Relaxed structures from a DFT study of these cases:
- methanethiol adsorbed on amorphous HfO2 with 6.7 OH per nm²
- the reaction MeSH → SMe* + H* (by S-H scission; MeSH = methanethiol) on amorphous HfO2 with 6.7 OH per nm²
- the reaction OH* + MeSH → SMe* + H2O (MeSH = methanethiol) on amorphous HfO2 with 6.7 OH per nm²

They can include metastable forms and reference structures, such as a clean host or a free molecule. Learned potentials proposed many of the starting structures, and made any amorphous part.

A slab (CH18Hf28O63S), relaxed in r2SCAN+rVV10 with the first 49 atoms held:
111
Lattice="11.0452 0 0 -0.3012 10.8186 0 0 0 30" pbc="T T F"
H 3.936 6.808 6
O 4.146 7.474 6.655
H 0.503 1.544 7.021
H 2.618 3.776 7.006
O 1.034 0.885 7.479
O 1.971 3.436 7.627
H 6.892 8.544 7.691
O 1.544 9.102 7.87
O 9.528 8.735 8.066
Hf 3.057 7.979 8.209
H 4.377 10.627 8.22
O 2.018 6.307 8.3
O 4.565 9.685 8.312
O 6.901 8.256 8.61
Hf -0.088 9.996 8.558
O 10.165 4.413 8.75
Hf 2.333 1.742 8.914
O 4.261 1.958 8.916
Hf 1.026 4.792 8.981
H 6.879 6.044 8.958
O 9.872 0.572 9.287
O 6.962 5.309 9.578
O 7.57 2.533 9.751
Hf 8.725 8.243 9.782
O 1.72 0.124 9.932
Hf 5.617 9.168 10.042
O 1.548 3.061 10.13
Hf 8.717 4.309 10.109
O 3.958 7.954 10.117
Hf 5.618 2.347 10.356
O 9.403 6.454 10.39
O 10.53 9.066 10.431
O 5.564 0.263 10.567
Hf 8.797 1.012 10.78
O 7.66 9.826 10.836
O 0.983 5.385 10.872
O 5.046 4.194 10.951
O 6.887 7.56 10.973
O 9.74 2.813 11.216
Hf 6.206 5.764 11.69
O 1.466 8.172 11.661
Hf 0.732 10.249 11.7
Hf -0.152 6.857 11.828
Hf 0.517 3.438 11.92
O 7.726 4.499 11.956
O 4.279 2.08 12.061
O 6.846 1.814 12.203
Hf 3.387 7.977 12.179
O 5.192 9.052 12.168
O 9.977 0.156 12.24
O 0.988 1.483 12.342
O 4.175 6.112 12.329
O 2.795 10.167 12.545
Hf 5.172 0.301 12.64
O 10.296 5.036 12.595
Hf 4.023 4.003 12.763
O 9.404 8.091 12.795
Hf 7.379 8.711 12.76
O 2.084 3.872 13.166
O 6.742 6.886 13.474
O 6.684 10.462 13.53
Hf 7.478 3.119 13.602
O 5.77 4.242 13.607
O 0.449 9.9 13.725
O 0.394 6.867 13.918
Hf 10.784 1.059 13.973
O 8.852 1.705 14.197
O -0.08 3.151 14.244
O 3.02 8.109 14.245
O 4.395 0.192 14.51
Hf 10.231 5.151 14.58
Hf 2.243 10.083 14.749
O 8.296 4.66 14.841
Hf 10.156 8.589 14.751
H 5.802 4.86 14.92
O 7.951 8.764 14.854
O 3.202 5.196 15.018
O 1.555 1.224 15.082
O 6.56 1.878 15.109
Hf 7.934 0.151 15.207
Hf 1.862 3.324 15.167
O 3.888 2.854 15.322
Hf 7.418 6.696 15.384
Hf 1.934 6.802 15.377
O 9.649 10.518 15.389
O 9.457 6.828 15.619
O 0.744 5.046 15.829
O 5.888 5.3 15.842
O 0.989 8.614 15.862
Hf 4.925 1.306 16.09
H 8.692 3.035 16.591
O 6.134 10.602 16.64
O 3.103 10.658 16.698
Hf 4.195 4.661 16.799
H 6.031 9.66 16.877
O 6.615 7.642 16.953
H 10.944 1.526 17.072
O 2.965 6.453 17.168
O 2.35 3.592 17.259
S 8.583 1.985 17.432
H 6.041 7.123 17.538
H 2.517 10.665 17.459
O 5.075 2.8 17.608
H 1.696 4.197 17.629
C 10.324 1.831 17.915
H 3.182 6.91 17.984
H 5.724 2.838 18.314
H 10.68 2.761 18.351
O 4.919 5.538 18.48
H 10.36 1.046 18.668
H 5.596 5.169 19.049

A slab (CH18Hf28O63S), relaxed in r2SCAN+rVV10 with the first 49 atoms held:
111
Lattice="11.0452 0 0 -0.3012 10.8186 0 0 0 30" pbc="T T F"
H 3.936 6.808 6
O 4.146 7.474 6.655
H 0.503 1.544 7.021
H 2.618 3.776 7.006
O 1.034 0.885 7.479
O 1.971 3.436 7.627
H 6.892 8.544 7.691
O 1.544 9.102 7.87
O 9.528 8.735 8.066
Hf 3.057 7.979 8.209
H 4.377 10.627 8.22
O 2.018 6.307 8.3
O 4.565 9.685 8.312
O 6.901 8.256 8.61
Hf -0.088 9.996 8.558
O 10.165 4.413 8.75
Hf 2.333 1.742 8.914
O 4.261 1.958 8.916
Hf 1.026 4.792 8.981
H 6.879 6.044 8.958
O 9.872 0.572 9.287
O 6.962 5.309 9.578
O 7.57 2.533 9.751
Hf 8.725 8.243 9.782
O 1.72 0.124 9.932
Hf 5.617 9.168 10.042
O 1.548 3.061 10.13
Hf 8.717 4.309 10.109
O 3.958 7.954 10.117
Hf 5.618 2.347 10.356
O 9.403 6.454 10.39
O 10.53 9.066 10.431
O 5.564 0.263 10.567
Hf 8.797 1.012 10.78
O 7.66 9.826 10.836
O 0.983 5.385 10.872
O 5.046 4.194 10.951
O 6.887 7.56 10.973
O 9.74 2.813 11.216
Hf 6.206 5.764 11.69
O 1.466 8.172 11.661
Hf 0.732 10.249 11.7
Hf -0.152 6.857 11.828
Hf 0.517 3.438 11.92
O 7.726 4.499 11.956
O 4.279 2.08 12.061
O 6.846 1.814 12.203
Hf 3.387 7.977 12.179
O 5.192 9.052 12.168
O 9.961 0.167 12.26
O 0.986 1.482 12.34
O 4.176 6.115 12.334
O 2.796 10.182 12.547
Hf 5.15 0.296 12.634
O 10.292 5.041 12.596
Hf 7.384 8.7 12.746
Hf 4.033 3.99 12.791
O 9.409 8.095 12.796
O 2.084 3.909 13.154
O 6.742 6.89 13.468
O 6.692 10.463 13.491
Hf 7.491 3.129 13.586
O 5.796 4.266 13.599
O 0.453 9.908 13.729
O 0.396 6.869 13.92
Hf 10.788 1.065 13.99
O -0.068 3.158 14.217
O 3.016 8.119 14.244
O 8.861 1.731 14.259
O 4.443 0.139 14.53
Hf 10.239 5.154 14.581
O 8.294 4.69 14.824
Hf 10.161 8.603 14.754
O 7.94 8.767 14.842
Hf 2.253 10.095 14.762
H 5.816 4.879 14.903
O 3.212 5.228 15.023
Hf 7.91 0.14 15.146
O 1.566 1.23 15.068
O 6.572 1.892 15.091
Hf 1.865 3.327 15.143
O 3.896 2.857 15.155
Hf 7.432 6.711 15.381
Hf 1.93 6.812 15.376
O 9.626 10.523 15.388
O 9.472 6.84 15.621
O 0.754 5.04 15.83
O 5.899 5.32 15.828
O 0.993 8.631 15.861
Hf 4.913 1.377 16.058
H 8.092 3.59 16.627
O 3.108 10.733 16.705
O 6.23 10.749 16.704
Hf 4.207 4.723 16.797
O 6.686 7.614 16.995
H 6.121 9.841 17.035
O 2.433 3.538 17.212
O 2.953 6.485 17.175
H 2.5 10.815 17.445
O 5.122 2.886 17.54
H 6.096 7.113 17.58
H 1.753 4.04 17.677
H 6.016 3.003 17.919
S 8.326 3.239 17.912
H 9.716 5.232 17.954
H 3.145 6.947 17.994
H 8.017 5.619 18.335
C 8.822 4.897 18.477
O 4.938 5.602 18.469
H 5.521 5.115 19.057
H 9.039 4.815 19.54

A slab (CH18Hf28O63S), relaxed in r2SCAN+rVV10 with the first 49 atoms held:
111
Lattice="11.0452 0 0 -0.3012 10.8186 0 0 0 30" pbc="T T F"
H 3.936 6.808 6
O 4.146 7.474 6.655
H 0.503 1.544 7.021
H 2.618 3.776 7.006
O 1.034 0.885 7.479
O 1.971 3.436 7.627
H 6.892 8.544 7.691
O 1.544 9.102 7.87
O 9.528 8.735 8.066
Hf 3.057 7.979 8.209
H 4.377 10.627 8.22
O 2.018 6.307 8.3
O 4.565 9.685 8.312
O 6.901 8.256 8.61
Hf -0.088 9.996 8.558
O 10.165 4.413 8.75
Hf 2.333 1.742 8.914
O 4.261 1.958 8.916
Hf 1.026 4.792 8.981
H 6.879 6.044 8.958
O 9.872 0.572 9.287
O 6.962 5.309 9.578
O 7.57 2.533 9.751
Hf 8.725 8.243 9.782
O 1.72 0.124 9.932
Hf 5.617 9.168 10.042
O 1.548 3.061 10.13
Hf 8.717 4.309 10.109
O 3.958 7.954 10.117
Hf 5.618 2.347 10.356
O 9.403 6.454 10.39
O 10.53 9.066 10.431
O 5.564 0.263 10.567
Hf 8.797 1.012 10.78
O 7.66 9.826 10.836
O 0.983 5.385 10.872
O 5.046 4.194 10.951
O 6.887 7.56 10.973
O 9.74 2.813 11.216
Hf 6.206 5.764 11.69
O 1.466 8.172 11.661
Hf 0.732 10.249 11.7
Hf -0.152 6.857 11.828
Hf 0.517 3.438 11.92
O 7.726 4.499 11.956
O 4.279 2.08 12.061
O 6.846 1.814 12.203
Hf 3.387 7.977 12.179
O 5.192 9.052 12.168
O 9.962 0.166 12.259
O 0.985 1.482 12.34
O 4.175 6.115 12.333
O 2.797 10.182 12.548
Hf 5.15 0.296 12.634
O 10.292 5.041 12.595
Hf 7.384 8.699 12.746
Hf 4.033 3.991 12.79
O 9.41 8.095 12.796
O 2.084 3.907 13.155
O 6.742 6.89 13.468
O 6.691 10.463 13.493
Hf 7.491 3.129 13.586
O 5.796 4.266 13.598
O 0.454 9.908 13.729
O 0.397 6.869 13.92
Hf 10.789 1.065 13.989
O -0.069 3.158 14.217
O 3.018 8.119 14.244
O 8.861 1.73 14.256
O 4.442 0.143 14.53
Hf 10.239 5.154 14.581
O 8.295 4.69 14.823
Hf 10.163 8.603 14.755
O 7.94 8.766 14.843
Hf 2.253 10.095 14.761
H 5.814 4.882 14.9
O 3.211 5.227 15.02
Hf 7.911 0.14 15.146
O 1.567 1.23 15.069
O 6.572 1.892 15.091
Hf 1.865 3.327 15.144
O 3.896 2.859 15.163
Hf 7.434 6.712 15.382
Hf 1.932 6.812 15.376
O 9.626 10.523 15.387
O 9.474 6.84 15.621
O 0.753 5.04 15.831
O 5.897 5.323 15.824
O 0.994 8.631 15.861
Hf 4.914 1.376 16.06
H 8.095 3.589 16.618
O 3.11 10.731 16.705
O 6.231 10.749 16.706
Hf 4.208 4.72 16.795
O 6.694 7.608 17.002
H 6.124 9.841 17.039
O 2.429 3.543 17.215
O 2.954 6.483 17.175
H 2.506 10.806 17.449
O 5.124 2.885 17.541
H 6.103 7.104 17.585
H 1.751 4.051 17.675
H 6.015 3.003 17.924
S 8.336 3.214 17.895
H 9.798 5.154 17.946
H 3.149 6.944 17.993
H 8.116 5.598 18.343
C 8.895 4.846 18.473
O 4.94 5.598 18.467
H 5.528 5.115 19.052
H 9.117 4.745 19.534

A slab (CH18Hf28O63S), relaxed in r2SCAN+rVV10 with the first 49 atoms held:
111
Lattice="11.0452 0 0 -0.3012 10.8186 0 0 0 30" pbc="T T F"
H 3.936 6.808 6
O 4.146 7.474 6.655
H 0.503 1.544 7.021
H 2.618 3.776 7.006
O 1.034 0.885 7.479
O 1.971 3.436 7.627
H 6.892 8.544 7.691
O 1.544 9.102 7.87
O 9.528 8.735 8.066
Hf 3.057 7.979 8.209
H 4.377 10.627 8.22
O 2.018 6.307 8.3
O 4.565 9.685 8.312
O 6.901 8.256 8.61
Hf -0.088 9.996 8.558
O 10.165 4.413 8.75
Hf 2.333 1.742 8.914
O 4.261 1.958 8.916
Hf 1.026 4.792 8.981
H 6.879 6.044 8.958
O 9.872 0.572 9.287
O 6.962 5.309 9.578
O 7.57 2.533 9.751
Hf 8.725 8.243 9.782
O 1.72 0.124 9.932
Hf 5.617 9.168 10.042
O 1.548 3.061 10.13
Hf 8.717 4.309 10.109
O 3.958 7.954 10.117
Hf 5.618 2.347 10.356
O 9.403 6.454 10.39
O 10.53 9.066 10.431
O 5.564 0.263 10.567
Hf 8.797 1.012 10.78
O 7.66 9.826 10.836
O 0.983 5.385 10.872
O 5.046 4.194 10.951
O 6.887 7.56 10.973
O 9.74 2.813 11.216
Hf 6.206 5.764 11.69
O 1.466 8.172 11.661
Hf 0.732 10.249 11.7
Hf -0.152 6.857 11.828
Hf 0.517 3.438 11.92
O 7.726 4.499 11.956
O 4.279 2.08 12.061
O 6.846 1.814 12.203
Hf 3.387 7.977 12.179
O 5.192 9.052 12.168
O 9.958 0.162 12.255
O 0.982 1.478 12.339
O 4.174 6.112 12.33
O 2.792 10.165 12.543
Hf 5.175 0.303 12.64
O 10.293 5.038 12.588
Hf 4.024 4.003 12.76
O 9.402 8.09 12.794
Hf 7.378 8.71 12.757
O 2.087 3.87 13.162
O 6.734 6.889 13.472
O 6.687 10.462 13.525
Hf 7.473 3.117 13.617
O 5.767 4.238 13.612
O 0.446 9.897 13.723
O 0.39 6.864 13.917
Hf 10.78 1.059 13.977
O -0.08 3.154 14.221
O 3.014 8.105 14.246
O 8.854 1.719 14.259
O 4.392 0.179 14.51
Hf 10.22 5.15 14.572
Hf 10.153 8.586 14.748
Hf 2.239 10.077 14.746
O 8.281 4.684 14.816
H 5.793 4.864 14.924
O 7.945 8.762 14.854
O 3.194 5.195 15.02
O 1.551 1.224 15.078
O 6.542 1.859 15.092
Hf 7.928 0.141 15.207
Hf 1.855 3.324 15.16
O 3.88 2.854 15.319
Hf 7.415 6.693 15.379
Hf 1.925 6.798 15.377
O 9.649 10.508 15.385
O 9.456 6.828 15.621
O 0.733 5.04 15.826
O 5.876 5.306 15.844
O 0.984 8.611 15.862
Hf 4.913 1.307 16.083
O 6.124 10.599 16.654
O 3.095 10.655 16.696
Hf 4.186 4.659 16.799
H 6.017 9.655 16.882
O 6.622 7.64 16.96
H 10.924 1.418 17.134
H 10.27 3.079 17.117
O 2.954 6.449 17.17
O 2.342 3.582 17.257
H 6.047 7.121 17.543
H 2.508 10.665 17.456
O 5.074 2.799 17.605
H 1.688 4.182 17.634
S 8.571 1.545 17.672
C 10.285 2.131 17.655
H 3.169 6.903 17.987
H 5.761 2.848 18.273
H 8.773 0.41 18.363
O 4.902 5.532 18.487
H 10.64 2.307 18.668
H 5.563 5.151 19.066

A slab (CH18Hf28O63S), relaxed in r2SCAN+rVV10 with the first 49 atoms held:
111
Lattice="11.0452 0 0 -0.3012 10.8186 0 0 0 30" pbc="T T F"
H 3.936 6.808 6
O 4.146 7.474 6.655
H 0.503 1.544 7.021
H 2.618 3.776 7.006
O 1.034 0.885 7.479
O 1.971 3.436 7.627
H 6.892 8.544 7.691
O 1.544 9.102 7.87
O 9.528 8.735 8.066
Hf 3.057 7.979 8.209
H 4.377 10.627 8.22
O 2.018 6.307 8.3
O 4.565 9.685 8.312
O 6.901 8.256 8.61
Hf -0.088 9.996 8.558
O 10.165 4.413 8.75
Hf 2.333 1.742 8.914
O 4.261 1.958 8.916
Hf 1.026 4.792 8.981
H 6.879 6.044 8.958
O 9.872 0.572 9.287
O 6.962 5.309 9.578
O 7.57 2.533 9.751
Hf 8.725 8.243 9.782
O 1.72 0.124 9.932
Hf 5.617 9.168 10.042
O 1.548 3.061 10.13
Hf 8.717 4.309 10.109
O 3.958 7.954 10.117
Hf 5.618 2.347 10.356
O 9.403 6.454 10.39
O 10.53 9.066 10.431
O 5.564 0.263 10.567
Hf 8.797 1.012 10.78
O 7.66 9.826 10.836
O 0.983 5.385 10.872
O 5.046 4.194 10.951
O 6.887 7.56 10.973
O 9.74 2.813 11.216
Hf 6.206 5.764 11.69
O 1.466 8.172 11.661
Hf 0.732 10.249 11.7
Hf -0.152 6.857 11.828
Hf 0.517 3.438 11.92
O 7.726 4.499 11.956
O 4.279 2.08 12.061
O 6.846 1.814 12.203
Hf 3.387 7.977 12.179
O 5.192 9.052 12.168
O 9.961 0.165 12.259
O 0.984 1.482 12.341
O 4.176 6.113 12.331
O 2.797 10.18 12.547
Hf 5.147 0.297 12.633
O 10.298 5.039 12.601
Hf 7.384 8.699 12.744
Hf 4.031 3.997 12.783
O 9.409 8.095 12.791
O 2.085 3.894 13.157
O 6.739 6.888 13.469
O 6.69 10.463 13.487
Hf 7.49 3.127 13.594
O 5.789 4.254 13.604
O 0.454 9.908 13.728
O 0.394 6.874 13.921
Hf 10.791 1.063 13.988
O -0.071 3.154 14.233
O 3.019 8.117 14.241
O 8.863 1.726 14.258
O 4.439 0.15 14.529
Hf 10.235 5.158 14.587
O 8.291 4.687 14.813
Hf 10.163 8.599 14.753
O 7.943 8.77 14.835
Hf 2.253 10.091 14.762
H 5.82 4.865 14.915
O 3.217 5.218 15.017
Hf 7.911 0.133 15.14
O 1.565 1.227 15.075
O 6.579 1.884 15.106
O 3.896 2.854 15.21
Hf 1.868 3.329 15.15
Hf 7.424 6.712 15.381
Hf 1.936 6.807 15.377
O 9.629 10.523 15.394
O 9.463 6.842 15.615
O 0.761 5.045 15.819
O 5.906 5.303 15.839
O 0.997 8.628 15.859
Hf 4.921 1.359 16.074
O 3.117 10.71 16.706
O 6.236 10.713 16.702
H 7.89 3.868 16.801
Hf 4.204 4.701 16.802
H 9.802 2.216 17.033
O 6.637 7.651 16.954
H 6.128 9.788 16.995
O 2.4 3.559 17.227
O 2.955 6.472 17.172
H 2.525 10.76 17.462
O 5.103 2.856 17.567
H 6.079 7.139 17.561
H 1.73 4.101 17.662
H 8.45 1.286 17.763
C 9.126 2.134 17.884
H 5.96 2.988 18.015
H 3.154 6.93 17.993
S 8.2 3.682 18.103
O 4.939 5.585 18.463
H 9.715 1.976 18.786
H 5.579 5.152 19.034

A slab (CH18Hf28O63S), relaxed in r2SCAN+rVV10 with the first 49 atoms held:
111
Lattice="11.0452 0 0 -0.3012 10.8186 0 0 0 30" pbc="T T F"
H 3.936 6.808 6
O 4.146 7.474 6.655
H 0.503 1.544 7.021
H 2.618 3.776 7.005
O 1.034 0.885 7.479
O 1.971 3.436 7.627
H 6.892 8.544 7.691
O 1.544 9.102 7.87
O 9.528 8.735 8.066
Hf 3.057 7.979 8.209
H 4.377 10.627 8.22
O 2.018 6.307 8.3
O 4.565 9.685 8.312
O 6.901 8.256 8.61
Hf -0.088 9.996 8.558
O 10.165 4.413 8.75
Hf 2.333 1.742 8.914
O 4.261 1.958 8.916
Hf 1.026 4.792 8.981
H 6.879 6.044 8.958
O 9.872 0.572 9.287
O 6.962 5.309 9.578
O 7.57 2.533 9.751
Hf 8.725 8.243 9.782
O 1.72 0.124 9.932
Hf 5.617 9.168 10.042
O 1.548 3.061 10.13
Hf 8.717 4.309 10.109
O 3.958 7.954 10.117
Hf 5.618 2.347 10.356
O 9.403 6.454 10.39
O 10.53 9.066 10.431
O 5.564 0.263 10.567
Hf 8.797 1.012 10.78
O 7.66 9.826 10.836
O 0.983 5.385 10.872
O 5.046 4.194 10.951
O 6.887 7.56 10.973
O 9.74 2.813 11.216
Hf 6.206 5.764 11.69
O 1.466 8.172 11.661
Hf 0.732 10.249 11.7
Hf -0.152 6.857 11.828
Hf 0.517 3.438 11.92
O 7.726 4.499 11.956
O 4.279 2.08 12.061
O 6.846 1.814 12.203
Hf 3.387 7.977 12.179
O 5.192 9.052 12.168
O 9.95 0.17 12.253
O 0.98 1.479 12.343
O 4.178 6.118 12.337
O 2.775 10.157 12.537
O 10.291 5.045 12.586
Hf 5.213 0.309 12.657
Hf 4.028 3.982 12.781
O 9.397 8.1 12.833
Hf 7.377 8.73 12.775
O 2.08 3.914 13.164
O 6.773 6.88 13.459
Hf 7.476 3.108 13.6
O 5.791 4.294 13.589
O 6.691 10.448 13.577
O 0.432 9.894 13.721
O 0.411 6.851 13.915
Hf 10.752 1.057 13.975
O -0.083 3.156 14.187
O 8.841 1.733 14.295
O 3.023 8.124 14.262
O 4.348 0.208 14.481
Hf 10.264 5.136 14.569
Hf 2.227 10.095 14.727
O 8.294 4.723 14.776
H 5.782 4.944 14.81
Hf 10.156 8.591 14.772
O 6.468 1.888 14.986
O 3.231 5.26 15.01
O 7.901 8.693 14.957
O 1.525 1.235 15.073
Hf 1.847 3.301 15.137
O 3.877 2.902 15.15
Hf 7.928 0.189 15.328
Hf 7.493 6.627 15.314
O 9.628 10.492 15.35
Hf 1.922 6.816 15.375
O 9.506 6.803 15.638
O 0.777 5.023 15.819
O 5.872 5.392 15.756
O 0.974 8.61 15.867
Hf 4.888 1.374 16.036
H 5.448 9.667 16.374
O 5.899 10.507 16.506
H 9.428 3.2 16.684
Hf 4.209 4.718 16.719
O 3.054 10.714 16.671
H 10.526 1.852 17.089
O 2.454 3.543 17.211
O 2.98 6.455 17.187
O 6.788 7.234 17.271
C 9.658 2.429 17.424
H 2.431 10.78 17.4
O 5.163 2.919 17.499
S 8.222 1.333 17.653
H 1.767 4.041 17.669
H 6.093 2.864 17.788
H 6.09 6.602 17.817
H 7.052 8.015 17.767
H 3.13 6.93 18.007
O 5.179 5.694 18.344
H 9.905 2.912 18.37
H 5.657 5.117 18.946

A slab (CH16Hf28O62S), relaxed in r2SCAN+rVV10 with the first 49 atoms held:
108
Lattice="11.0452 0 0 -0.3012 10.8186 0 0 0 30" pbc="T T F"
H 3.936 6.808 6
O 4.146 7.474 6.655
H 0.503 1.544 7.021
H 2.618 3.776 7.006
O 1.034 0.885 7.479
O 1.971 3.436 7.627
H 6.892 8.544 7.691
O 1.544 9.102 7.87
O 9.528 8.735 8.066
Hf 3.057 7.979 8.209
H 4.377 10.627 8.22
O 2.018 6.307 8.3
O 4.565 9.685 8.312
O 6.901 8.256 8.61
Hf -0.088 9.996 8.558
O 10.165 4.413 8.75
Hf 2.333 1.742 8.914
O 4.261 1.958 8.916
Hf 1.026 4.792 8.981
H 6.879 6.044 8.958
O 9.872 0.572 9.287
O 6.962 5.309 9.578
O 7.57 2.533 9.751
Hf 8.725 8.243 9.782
O 1.72 0.124 9.932
Hf 5.617 9.168 10.042
O 1.548 3.061 10.13
Hf 8.717 4.309 10.109
O 3.958 7.954 10.117
Hf 5.618 2.347 10.356
O 9.403 6.454 10.39
O 10.53 9.066 10.431
O 5.564 0.263 10.567
Hf 8.797 1.012 10.78
O 7.66 9.826 10.836
O 0.983 5.385 10.872
O 5.046 4.194 10.951
O 6.887 7.56 10.973
O 9.74 2.813 11.216
Hf 6.206 5.764 11.69
O 1.466 8.172 11.661
Hf 0.732 10.249 11.7
Hf -0.152 6.857 11.828
Hf 0.517 3.438 11.92
O 7.726 4.499 11.956
O 4.279 2.08 12.061
O 6.846 1.814 12.203
Hf 3.387 7.977 12.179
O 5.192 9.052 12.168
O 9.959 0.163 12.261
O 0.982 1.478 12.338
O 4.171 6.112 12.329
Hf 5.156 0.3 12.637
O 10.296 5.038 12.594
O 2.797 10.178 12.551
Hf 7.383 8.695 12.745
Hf 4.028 4.001 12.768
O 9.407 8.091 12.791
O 2.09 3.878 13.159
O 6.733 6.886 13.468
O 6.69 10.458 13.488
Hf 7.478 3.125 13.613
O 5.773 4.25 13.614
O 0.452 9.902 13.73
O 0.394 6.869 13.912
Hf 10.787 1.06 13.988
O -0.073 3.151 14.222
O 3.021 8.109 14.241
O 8.859 1.724 14.26
O 4.431 0.154 14.534
Hf 10.223 5.15 14.579
O 8.279 4.697 14.808
Hf 10.156 8.596 14.751
O 7.941 8.762 14.832
Hf 2.252 10.088 14.76
H 5.785 4.887 14.927
O 3.201 5.198 15.02
Hf 7.912 0.127 15.142
O 1.57 1.223 15.068
O 6.56 1.862 15.083
Hf 1.856 3.321 15.155
O 3.901 2.863 15.287
Hf 7.427 6.692 15.382
Hf 1.924 6.803 15.362
O 9.629 10.518 15.391
O 9.469 6.837 15.609
O 0.748 5.046 15.813
O 5.862 5.332 15.848
O 0.998 8.613 15.863
Hf 4.933 1.333 16.092
O 3.111 10.692 16.712
O 6.242 10.704 16.707
Hf 4.171 4.667 16.785
O 6.714 7.649 16.982
H 6.157 9.782 17.016
O 2.348 3.571 17.234
O 2.981 6.456 17.163
H 2.495 10.775 17.446
O 5.068 2.824 17.581
H 1.674 4.123 17.647
H 6.299 7.086 17.658
H 3.036 6.968 17.972
H 5.378 2.888 18.489
S 5.171 5.386 19.038
H 4.456 7.721 19.195
C 4.364 6.823 19.812
H 3.313 6.622 20.03
H 4.864 7.024 20.757

A slab (CH16Hf28O62S), relaxed in r2SCAN+rVV10 with the first 49 atoms held:
108
Lattice="11.0452 0 0 -0.3012 10.8186 0 0 0 30" pbc="T T F"
H 3.936 6.808 6
O 4.147 7.473 6.655
H 0.503 1.544 7.021
H 2.618 3.776 7.005
O 1.034 0.885 7.479
O 1.971 3.436 7.627
H 6.892 8.544 7.691
O 1.544 9.102 7.87
O 9.528 8.735 8.066
Hf 3.057 7.979 8.209
H 4.377 10.627 8.22
O 2.018 6.307 8.3
O 4.565 9.685 8.312
O 6.901 8.257 8.61
Hf -0.088 9.996 8.559
O 10.165 4.413 8.75
Hf 2.333 1.742 8.914
O 4.261 1.958 8.916
Hf 1.026 4.792 8.981
H 6.879 6.044 8.958
O 9.872 0.572 9.287
O 6.962 5.309 9.578
O 7.571 2.533 9.751
Hf 8.725 8.243 9.782
O 1.72 0.124 9.932
Hf 5.617 9.168 10.042
O 1.548 3.061 10.13
Hf 8.717 4.309 10.109
O 3.958 7.954 10.117
Hf 5.618 2.347 10.356
O 9.403 6.454 10.389
O 10.53 9.066 10.431
O 5.564 0.263 10.567
Hf 8.797 1.012 10.78
O 7.66 9.826 10.836
O 0.983 5.385 10.872
O 5.046 4.194 10.951
O 6.887 7.56 10.973
O 9.74 2.813 11.216
Hf 6.206 5.764 11.69
O 1.466 8.172 11.661
Hf 0.733 10.249 11.7
Hf -0.152 6.857 11.828
Hf 0.517 3.438 11.92
O 7.726 4.499 11.956
O 4.279 2.079 12.061
O 6.846 1.814 12.203
Hf 3.387 7.977 12.179
O 5.192 9.052 12.168
O 9.957 0.162 12.262
O 0.981 1.477 12.338
O 4.173 6.112 12.33
O 2.796 10.175 12.549
Hf 5.155 0.3 12.635
O 10.297 5.038 12.595
Hf 7.384 8.699 12.742
Hf 4.031 4.001 12.771
O 9.409 8.09 12.786
O 2.091 3.879 13.16
O 6.734 6.889 13.468
O 6.687 10.46 13.488
Hf 7.48 3.126 13.612
O 5.775 4.252 13.618
O 0.451 9.902 13.729
O 0.39 6.872 13.919
Hf 10.786 1.06 13.989
O -0.073 3.152 14.222
O 3.016 8.106 14.243
O 8.859 1.724 14.26
O 4.427 0.154 14.529
Hf 10.22 5.152 14.58
Hf 10.154 8.596 14.748
O 8.28 4.693 14.809
O 7.952 8.771 14.82
Hf 2.249 10.082 14.76
H 5.811 4.864 14.943
O 3.205 5.205 15.023
Hf 7.914 0.128 15.141
O 1.57 1.224 15.068
O 6.561 1.867 15.088
Hf 1.855 3.317 15.155
O 3.902 2.862 15.281
Hf 7.416 6.705 15.378
Hf 1.92 6.803 15.374
O 9.632 10.521 15.394
O 9.457 6.84 15.615
O 0.746 5.045 15.812
O 5.883 5.31 15.866
O 0.997 8.616 15.864
Hf 4.932 1.323 16.086
O 3.114 10.679 16.705
O 6.24 10.7 16.7
Hf 4.171 4.66 16.779
O 6.645 7.71 16.915
H 6.156 9.767 16.984
O 2.345 3.572 17.233
O 2.947 6.439 17.19
H 2.521 10.725 17.46
O 5.039 2.81 17.586
H 1.677 4.136 17.64
H 6.087 7.24 17.563
H 3.093 6.985 17.967
H 7.138 4.548 18.248
H 5.364 2.861 18.487
S 5.079 5.653 18.952
C 6.738 4.929 19.189
H 7.404 5.704 19.564
H 6.71 4.123 19.924
